Relaxed structures: amorphous Zn52Mg24Sn24 oxide

A learned potential made each cell by melting and quenching, and DFT then relaxed it at 0 K.

A cell of the glass, with its volume free (Mg11O57Sn11Zn24), relaxed in r2SCAN+rVV10:
103
Lattice="10.6024 0 0 0 10.6024 0 0 0 10.6024" pbc="T T T"
Zn 5.181 6.36 0.15
O 4.366 8.178 0.169
Mg 9.045 0.051 0.353
O 2.666 2.353 0.385
Zn 0.725 8.308 0.407
Zn 2.92 0.455 0.526
Zn 9.143 4.24 0.521
Zn 0.737 2.383 0.566
Sn 8.174 7.406 0.715
O 4.869 0.33 0.787
Zn 1.572 5.691 0.849
O 3.627 5.494 1.04
O 5.673 3.3 1.36
O 7.127 9.01 1.536
Mg 3.653 3.579 1.592
O 6.537 6.337 1.634
Mg 3.345 8.706 1.728
O 8.043 1.272 1.77
Zn 6.103 1.451 1.77
O 1.787 7.476 1.971
O 9.505 6.858 2.105
O 9.819 9.866 2.203
O 8.452 4.101 2.284
O 2.601 10.352 2.436
O 0.365 2.031 2.472
Sn 6.518 4.59 2.735
O 1.793 4.675 2.651
Zn 0.805 0.085 3.048
Sn 3.152 6.204 2.994
Mg 9.11 2.472 3.131
O 4.442 7.844 3.146
Sn 7.976 10.342 3.093
O 3.366 2.465 3.236
Mg 6.43 7.63 3.254
Zn 3.984 0.583 3.424
Mg 9.973 8.212 3.397
O 5.964 0.189 3.457
O 4.599 4.858 3.529
Mg 9.3 5.506 3.51
Sn 1.362 3.123 3.881
O 8.019 8.607 4.049
O 7.324 5.905 4.137
O 6.438 3.16 4.305
O 8.736 1.058 4.481
O 10.165 3.927 4.466
O 0.368 9.373 4.65
Sn 4.443 3.167 4.873
O 2.627 6.776 4.858
O 1.207 1.439 5.139
O 9.966 6.834 5.078
Zn 3.966 8.252 5.05
O 4.246 1.165 5.428
Zn 5.901 10.517 5.415
O 2.508 3.803 5.457
Zn 10.215 0.289 5.665
Zn 6.692 4.931 5.709
Zn 8.217 7.634 5.746
O 5.715 8.592 5.731
Zn 8.001 2.205 6.006
Sn 1.038 7.954 5.98
Zn 2.615 0.365 6.183
Mg 10.03 4.99 6.208
O 2.723 9.088 6.249
O 4.88 4.496 6.338
Mg 3.092 5.557 6.418
O 8.159 4.029 6.711
O 6.714 0.951 6.771
Zn 1.516 2.719 6.816
O 1.319 6.186 6.916
O 7.036 6.375 7.055
O 9.437 1.102 7.204
O 7.932 8.75 7.357
O 0.282 9.037 7.557
O 0.127 3.706 7.66
Sn 5.947 7.973 7.68
O 2.174 1.231 7.92
O 4.21 6.906 7.907
Zn 8.035 10.585 7.931
O 9.629 6.104 7.954
Zn 5.333 0.908 8.091
Zn 4.626 4.717 8.296
O 2.702 4.358 8.354
Sn 7.887 5.145 8.493
Zn 9.46 8.043 8.45
O 5.001 9.646 8.522
Mg 9.665 2.359 8.628
Sn 0.878 5.306 8.696
Zn 0.904 10.521 8.771
O 4.965 2.55 8.873
Zn 3.041 2.555 9.119
Mg 3.122 8.121 9.177
O 8.225 3.33 9.537
O 6.061 5.047 9.469
O 6.764 7.791 9.683
O 7.392 0.156 9.764
O 1.531 6.861 9.782
O 10.416 1.137 9.988
Zn 6.344 3.11 10.095
O 8.623 5.845 10.246
O 2.032 9.606 10.166
O 9.521 8.659 10.331
Sn 5.914 9.515 10.437
O 0.438 4.305 10.526

A cell of the glass, with its volume free (Mg11O56Sn11Zn23), relaxed in r2SCAN+rVV10:
101
Lattice="10.5697 0 0 0 10.5697 0 0 0 10.5697" pbc="T T T"
O 9.289 0.519 0.022
O 1.029 8.362 0.005
O 5.181 3.595 0.11
O 4.146 8.99 0.161
O 1.69 0.589 0.301
Zn 3.213 3.588 0.435
O 6.361 6.687 0.497
Mg 1.63 6.405 0.742
Sn 9.905 9.26 0.707
O 8.062 3.48 0.992
O 5.993 0.968 1.25
Zn 6.7 9.647 1.25
Sn 4.53 7.404 1.344
Zn 8.913 1.789 1.546
O 0.206 2.587 1.494
O 10.065 5.658 1.555
Zn 6.263 2.862 1.681
O 2.277 4.66 1.779
O 8.352 8.915 1.859
O 3.512 2.136 1.957
Sn 1.608 1.241 2.126
O 2.442 7.496 2.248
Mg 4.488 0.263 2.414
Mg 8.307 4.956 2.373
O 0.198 10.143 2.406
O 5.325 8.863 2.506
Sn 0.523 4.315 2.628
O 4.629 5.968 2.721
O 2.661 10.464 3.234
O 8.323 1.38 3.335
O 6.685 3.773 3.329
Zn 3.395 3.446 3.375
O 7.589 6.361 3.445
Sn 1.434 8.812 3.526
Zn 8.564 7.97 3.591
O 9.473 4.063 3.792
Mg 2.984 6.188 3.85
O 1.567 2.467 3.855
O 10.477 7.625 4.011
Zn 6.926 0.294 4.224
Sn 5.961 5.509 4.174
O 5.075 0.124 4.303
O 1.341 5.164 4.341
Zn 9.617 0.255 4.358
Mg 4.822 8.705 4.455
Sn 8.037 2.963 4.727
O 4.16 4.509 4.743
O 2.875 8.053 4.81
O 8.166 9.49 4.786
Mg 2.12 0.923 4.973
O 0.691 10.167 5.102
Mg 0.451 3.589 5.324
O 5.413 7.044 5.308
O 9.686 2.12 5.608
Zn 0.399 6.537 5.558
O 6.822 1.778 5.77
O 7.262 4.525 5.931
Zn 5.053 0.756 6.152
O 3.083 0.188 6.441
Zn 2.518 8.818 6.535
Zn 3.741 4.23 6.625
Zn 7.654 9.134 6.618
O 1.673 2.919 6.746
O 10.311 5.007 6.718
Zn 0.066 9.743 6.949
Mg 6.04 6.524 6.998
O 0.681 7.921 7.004
O 5.772 9.682 7.034
O 4.395 2.423 7.104
Mg 6.273 3.074 7.224
Zn 8.524 5.509 7.197
O 7.812 7.319 7.346
Zn 9.854 1.612 7.412
O 2.529 5.483 7.448
O 8.922 10.397 7.533
Sn 2.742 1.559 7.935
O 5.399 4.797 7.862
O 0.954 0.563 8.226
Sn 1.038 4.323 8.206
O 3.018 8.643 8.37
Zn 3.29 6.736 8.629
O 5.341 7.273 8.636
O 6.996 2.072 8.838
O 10.023 3.008 8.826
Zn 0.329 7.593 8.826
Sn 4.948 9.294 8.826
Zn 7.934 0.358 9.092
O 4.038 0.572 9.202
O 7.843 5.212 9.19
Zn 7.402 7.706 9.316
O 2.24 3.05 9.376
Zn 8.237 3.324 9.644
O 0.611 5.741 9.577
Sn 5.667 5.352 9.761
O 6.743 9.551 9.792
O 9.217 7.828 9.919
Zn 0.411 1.678 9.956
Zn 5.442 1.658 10.009
Mg 2.423 9.638 10.036
Mg 9.348 5.884 10.353
O 3.648 6.066 10.455

A cell of the glass, with its volume free (Mg11O57Sn11Zn24), relaxed in r2SCAN+rVV10:
103
Lattice="10.6613 0 0 0 10.6613 0 0 0 10.6613" pbc="T T T"
O 3.932 1.584 0.046
O 2.767 6.547 0.214
O 0.671 8.349 0.186
Zn 10.492 4.106 0.343
O 7.998 7.763 0.33
O 8.818 10.292 0.412
Zn 6.759 3.171 0.542
Mg 6.017 8.196 0.502
O 0.848 0.615 0.614
O 1.648 3.436 0.738
Zn 7.684 5.886 0.667
O 9.895 5.792 0.977
Zn 2.949 10.618 1.118
Sn 7.111 0.298 1.221
Zn 10.385 9.728 1.434
O 5.556 6.519 1.465
O 9.751 2.661 1.632
Zn 2.28 7.837 1.598
O 4.212 4.266 1.725
Zn 4.283 2.305 1.83
O 7.347 4.449 1.904
Mg 2.291 4.807 2.012
O 6.133 1.846 2.111
O 6.18 9.354 2.091
Sn 0.963 1.985 2.153
O 3.244 9.243 2.499
O 2.84 1.337 2.627
Zn 10.466 6.52 2.703
O 9.791 8.348 2.745
Sn 5.665 5.163 2.894
O 1.739 6.456 2.856
Zn 8.873 3.801 3.049
O 8.181 0.203 3.108
Zn 7.896 8.845 3.082
O 0.399 0.352 3.329
O 1.226 3.651 3.309
Zn 5.012 9.188 3.734
Zn 2.309 10.431 3.868
Zn 6.73 1.32 4.01
O 9.839 5.298 4.138
O 4.256 5.516 4.293
Zn 9.517 0.982 4.426
O 7.067 7.73 4.402
Zn 10.545 9.001 4.38
O 6.9 5.118 4.469
Mg 2.708 6.939 4.474
O 8.365 2.627 4.56
O 1.647 8.668 4.874
Zn 8.46 6.5 5.008
O 6.004 10.407 4.97
Sn 0.878 4.373 5.118
O 5.623 2.561 5.22
O 4.175 8.08 5.21
Zn 4.17 3.897 5.45
Mg 5.609 6.651 5.498
O 3.024 0.241 5.64
O 9.205 8.862 5.711
O 2.457 3.225 5.842
Sn 7.219 3.722 5.932
O 1.754 5.938 5.894
Mg 7.181 9.136 6.033
O 10.543 0.802 6.149
Zn 4.901 0.804 6.164
Sn 2.787 9.013 6.513
Zn 1.88 1.526 6.565
O 10.626 3.681 6.728
O 8.354 5.403 6.664
O 5.618 4.737 6.883
O 6.451 7.583 7.016
Sn 9.898 9.807 7.349
O 8.08 2.851 7.533
Mg 9.936 2.053 7.573
O 4.421 9.81 7.572
O 7.829 10.361 7.586
Zn 2.2 5.636 7.772
O 3.092 7.418 7.84
O 1.219 9.328 7.831
O 5.311 1.679 8.018
Sn 9.598 4.721 8.117
Zn 4.959 8.024 8.109
Zn 6.913 6.14 8.178
Mg 4.969 3.595 8.325
Mg 7.205 1.355 8.431
O 2.429 1.357 8.481
O 9.269 8.329 8.596
O 10.142 0.558 8.805
O 0.386 6.015 8.805
O 3.305 4.482 8.974
Sn 4.309 0.329 9.193
O 10.119 3.195 9.354
O 8.356 5.647 9.41
Zn 7.877 9.416 9.435
Mg 1.272 10.659 9.398
Mg 2.113 7.943 9.473
O 5.512 7.007 9.609
Zn 2.471 2.825 9.769
O 5.833 4.253 9.951
Sn 9.817 7.185 10.115
O 2.992 9.672 10.055
O 6.032 10.051 10.128
O 7.567 1.714 10.354
Mg 9.581 1.459 10.489
Sn 4.431 5.556 10.514

A cell of the glass, with its volume free (Mg11O57Sn11Zn24), relaxed in r2SCAN+rVV10:
103
Lattice="10.6369 0 0 0 10.6369 0 0 0 10.6369" pbc="T T T"
Zn 1.204 2.199 0.002
Zn 2.828 8.272 0.05
Mg 3.754 3.31 0.137
Sn 9.094 4.457 0.115
Mg 6.524 8.968 0.09
Sn 4.514 0.327 0.218
Mg 6.632 2.68 0.211
Zn 0.989 5.901 0.217
O 10.429 0.932 0.282
O 8.611 9.414 0.275
O 9.751 6.269 0.507
O 4.443 5.041 0.791
O 6.737 7.185 0.942
O 4.966 2.07 1.201
O 7.303 4.414 1.157
Sn 0.404 9.9 1.335
Mg 8.712 7.743 1.377
O 2.158 2.835 1.586
O 7.656 1.784 1.805
O 3.469 7.809 1.778
O 5.558 10.113 1.802
Zn 9.565 1.729 1.856
O 9.954 3.63 1.959
O 1.58 5.758 2.029
O 2.226 10.233 2.211
O 10.436 8.312 2.329
Sn 3.633 5.922 2.365
Zn 6.714 5.936 2.447
Sn 6.022 1.275 2.845
O 10.118 0.284 2.945
Zn 2.459 1.323 2.937
Mg 8.089 3.64 2.858
Sn 1.167 3.96 2.977
Zn 5.881 8.53 3.009
O 7.772 8.293 3.167
Zn 3.023 8.866 3.37
O 5.176 6.516 3.514
Mg 0.524 7.027 3.64
O 6.17 3.149 3.738
O 3.087 4.506 3.74
O 4.187 1.377 3.817
Mg 9.289 9.366 3.811
O 7.783 5.304 3.951
O 1.279 2.274 4.27
O 0.399 5.162 4.37
O 4.646 8.969 4.502
O 6.621 0.385 4.568
Zn 10.113 1.522 4.566
O 8.908 3.041 4.637
Mg 4.327 3.298 4.649
O 2.258 7.384 4.643
Zn 8.076 7.076 4.737
O 9.87 7.833 4.946
Sn 4.74 0.154 5.441
Sn 7.132 3.844 5.39
Mg 4.975 7.094 5.43
Zn 2.047 5.56 5.505
O 9.518 0.025 5.679
Mg 9.93 4.568 5.82
O 2.772 10.518 5.752
O 5.29 4.61 5.932
Zn 2.304 1.751 6.111
O 6.772 7.38 6.147
Zn 2.441 8.642 6.202
Zn 7.683 0.443 6.308
O 4.385 2.053 6.418
O 2.624 3.878 6.452
Zn 10.083 8.898 6.499
O 8.203 5.019 6.646
O 7.18 2.384 6.897
O 3.921 7.64 7.086
O 5.828 10.366 7.101
O 10.105 3.15 7.227
O 0.741 5.598 7.158
Zn 10.127 1.166 7.436
O 1.089 9.04 7.548
Sn 4.515 3.793 7.646
Sn 7.476 6.553 7.813
O 1.358 1.578 7.887
O 9.328 7.578 7.904
Sn 1.22 3.82 8.048
Zn 5.228 8.772 8.04
Zn 8.315 3.45 8.123
O 8.72 0.182 8.257
Zn 6.059 1.289 8.255
Zn 0.628 7.228 8.274
O 5.378 5.62 8.51
Zn 3.631 6.408 8.602
Zn 1.712 10.497 8.843
O 6.841 8.129 8.921
O 2.989 4.087 9.025
Zn 8.722 8.994 9.022
O 5.369 2.869 9.222
O 7.886 5.181 9.242
O 2.071 6.797 9.566
O 8.435 2.68 9.943
O 4.423 9.173 9.913
O 6.41 0.474 10.031
O 0.422 3.996 9.966
O 2.89 1.156 10.063
Mg 8.492 0.681 10.188
O 1.217 9.272 10.283
Zn 6.085 5.708 10.435

A cell of the glass, with its volume free (Mg11O57Sn11Zn24), relaxed in r2SCAN+rVV10:
103
Lattice="10.6643 0 0 0 10.6643 0 0 0 10.6643" pbc="T T T"
Zn 8.277 1.641 0.171
Mg 2.339 2.161 0.348
O 8.896 3.587 0.646
Zn 0.143 4.389 0.554
Zn 9.854 7.67 0.598
Zn 4.547 8.373 0.628
O 6.566 0.944 0.656
Zn 2.225 6.355 0.89
Sn 1.951 9.623 0.861
O 3.902 10.068 1.106
Zn 7.23 4.371 1.357
Zn 4.48 4.74 1.434
Mg 4.786 1.13 1.485
O 4.944 6.725 1.624
O 6.933 8.889 1.611
O 9.011 0.947 1.893
O 1.105 0.283 2.163
O 3.279 2.144 2.203
O 1.944 8.054 2.199
Zn 7.244 0.012 2.342
O 0.581 3.419 2.349
O 9.865 8.736 2.272
Zn 9.38 2.828 2.413
O 2.78 5.346 2.448
O 5.673 3.661 2.512
O 7.555 5.77 2.736
O 10.531 6.009 2.797
Sn 6.399 7.418 2.779
Zn 1.707 1.93 3.209
Sn 10.091 10.565 3.225
Zn 3.477 6.917 3.442
O 5.678 0.647 3.463
O 4.637 8.456 3.508
Sn 0.449 7.778 3.567
Sn 1.262 4.822 3.728
Zn 4.354 2.572 3.756
O 8.317 2.864 4.016
Zn 6.665 4.081 4.115
Mg 8.864 5.912 4.246
O 8.328 10.465 4.22
O 0.229 1.474 4.521
O 2.436 3.482 4.672
O 1.83 6.729 4.72
O 6.914 7.683 4.672
O 0.672 9.554 4.658
Sn 4.83 9.943 4.758
Mg 7.108 1.338 4.889
O 10.258 4.684 5.05
O 9.672 7.543 5.025
O 4.351 5.894 5.277
O 3.473 0.574 5.397
O 5.472 2.839 5.372
Sn 9.767 2.784 5.538
Zn 8.249 8.937 5.452
O 7.407 5.094 5.623
Zn 1.563 0.362 5.702
Zn 3.779 4.167 5.963
Sn 6.05 6.514 6.161
O 6.201 10.582 6.153
Mg 2.93 7.231 6.345
O 4.601 8.348 6.345
Mg 0.103 8.574 6.385
O 8.199 2.039 6.495
Mg 4.72 1.604 6.866
Zn 10.074 5.263 7.091
O 9.262 9.614 7.113
O 0.078 3.39 7.209
Mg 7.138 3.698 7.153
O 7.116 7.814 7.278
O 1.824 8.729 7.41
O 1.241 0.878 7.524
O 3.531 3.178 7.617
Mg 8.268 0.53 7.749
O 10.406 7.015 7.704
Sn 5.705 9.249 7.794
O 5.655 5.368 7.888
O 2.652 6.247 8.001
Mg 1.677 2.743 8.081
O 4.426 0.079 8.238
O 6.07 2.45 8.249
O 8.58 4.582 8.261
Zn 8.827 8.095 8.275
Zn 2.585 10.33 8.316
O 7.074 10.179 8.941
Zn 9.76 3.202 9.031
Sn 1.289 7.4 8.964
Zn 4.233 6.539 9.129
Zn 0.152 0.19 9.196
O 9.274 1.315 9.238
Sn 4.797 3.761 9.21
Zn 7.465 5.72 9.371
O 5.408 8.072 9.495
Zn 5.654 0.987 9.588
O 0.969 3.157 9.919
O 8.328 7.386 10.023
O 1.896 0.399 10.106
O 0.272 8.959 10.055
O 3.624 5.055 10.338
O 2.743 7.933 10.341
O 4.22 2.223 10.372
O 6.279 4.606 10.386
Mg 7.085 8.843 10.376
O 0.494 6.236 10.585

A cell of the glass, with its volume free (Mg11O57Sn11Zn24), relaxed in r2SCAN+rVV10:
103
Lattice="10.7864 0 0 0 10.7864 0 0 0 10.7864" pbc="T T T"
O 4.32 10.358 0.118
Sn 8.497 0.571 0.35
O 8.467 2.734 0.445
O 5.536 8.014 0.398
Zn 0.512 8.32 0.391
O 2.095 7.121 0.495
O 5.635 3.317 0.645
Mg 4.85 1.398 0.927
Zn 0.502 0.639 1.01
O 0.751 2.521 1.159
Mg 8.149 7.792 1.227
O 6.706 0.737 1.285
O 1.366 9.81 1.334
Sn 9.947 3.754 1.393
Zn 5.463 5.227 1.374
Zn 2.132 3.932 1.84
O 10.041 7.89 1.82
Zn 3.242 10.045 1.788
O 6.978 6.292 2.046
O 9.597 0.287 2.052
Mg 7.029 2.614 2.277
Zn 2.731 6.921 2.329
O 3.653 1.079 2.418
O 3.666 5.193 2.426
Zn 5.665 8.022 2.481
O 0.398 4.693 2.718
O 7.313 8.982 2.653
O 8.527 3.908 2.797
O 3.843 8.465 2.792
Mg 10.763 9.573 2.939
Mg 10.662 6.559 3.046
Zn 8.107 10.682 3.268
O 5.936 4.08 3.368
O 2.34 3.138 3.674
Sn 7.463 5.362 3.812
O 1.47 7.414 3.762
O 7.214 1.447 3.867
Sn 4.105 4.118 4.129
O 1.435 10.522 4.062
Sn 2.897 1.211 4.289
Zn 0.336 3.396 4.311
Zn 8.006 8.192 4.284
O 9.225 6.393 4.382
Mg 2.714 8.944 4.401
O 9.409 9.51 4.473
O 6.515 6.954 4.693
O 4.089 10.468 4.828
Mg 5.815 0.688 4.941
O 10.049 2.004 5.035
O 4.536 2.401 5.148
Zn 8.202 2.374 5.304
Zn 1.716 6.319 5.332
Zn 0.406 0.57 5.604
O 7.882 4.426 5.619
O 3.313 5.217 5.569
O 0.53 4.659 5.851
O 1.961 1.752 6.016
O 6.372 9.611 6.057
Zn 9.85 8.948 6.225
Sn 9.605 5.727 6.313
O 3.034 8.144 6.253
O 0.261 7.227 6.449
Zn 6.534 7.663 6.535
Zn 4.378 9.521 6.502
O 6.809 1.583 6.561
Zn 2.041 3.56 6.626
O 0.705 9.873 6.957
Mg 4.967 2.373 7.135
O 8.527 7.448 7.083
Zn 6.981 4.726 7.386
Zn 3.851 5.833 7.397
O 4.709 0.346 7.714
O 5.74 6.273 7.653
Sn 1.585 8.158 7.738
Sn 6.942 10.731 7.696
O 3.542 3.76 7.846
O 8.926 10.134 7.778
O 8.929 4.717 7.917
O 2.188 6.327 8.358
O 6.014 3.494 8.546
Mg 10.764 10.692 8.59
O 6.59 8.92 8.706
O 1.633 0.926 8.977
Sn 8.644 8.443 8.957
O 2.962 8.97 9.004
Sn 3.414 0.14 9.222
O 10.739 8.444 9.244
O 7.061 0.797 9.526
Zn 9.152 5.384 9.608
Zn 6.083 6.93 9.562
Sn 4.316 3.867 9.757
Zn 7.008 2.734 9.966
O 3.861 1.936 10.059
Zn 1.656 2.407 10.135
Mg 1.539 5.698 10.098
O 8.046 6.836 10.07
O 10.164 0.766 10.155
O 4.716 5.724 10.318
Zn 3.724 7.861 10.546
O 2.456 4.092 10.634
Mg 6.206 9.788 10.679
O 10.544 5.036 10.755
O 8.239 9.367 10.75
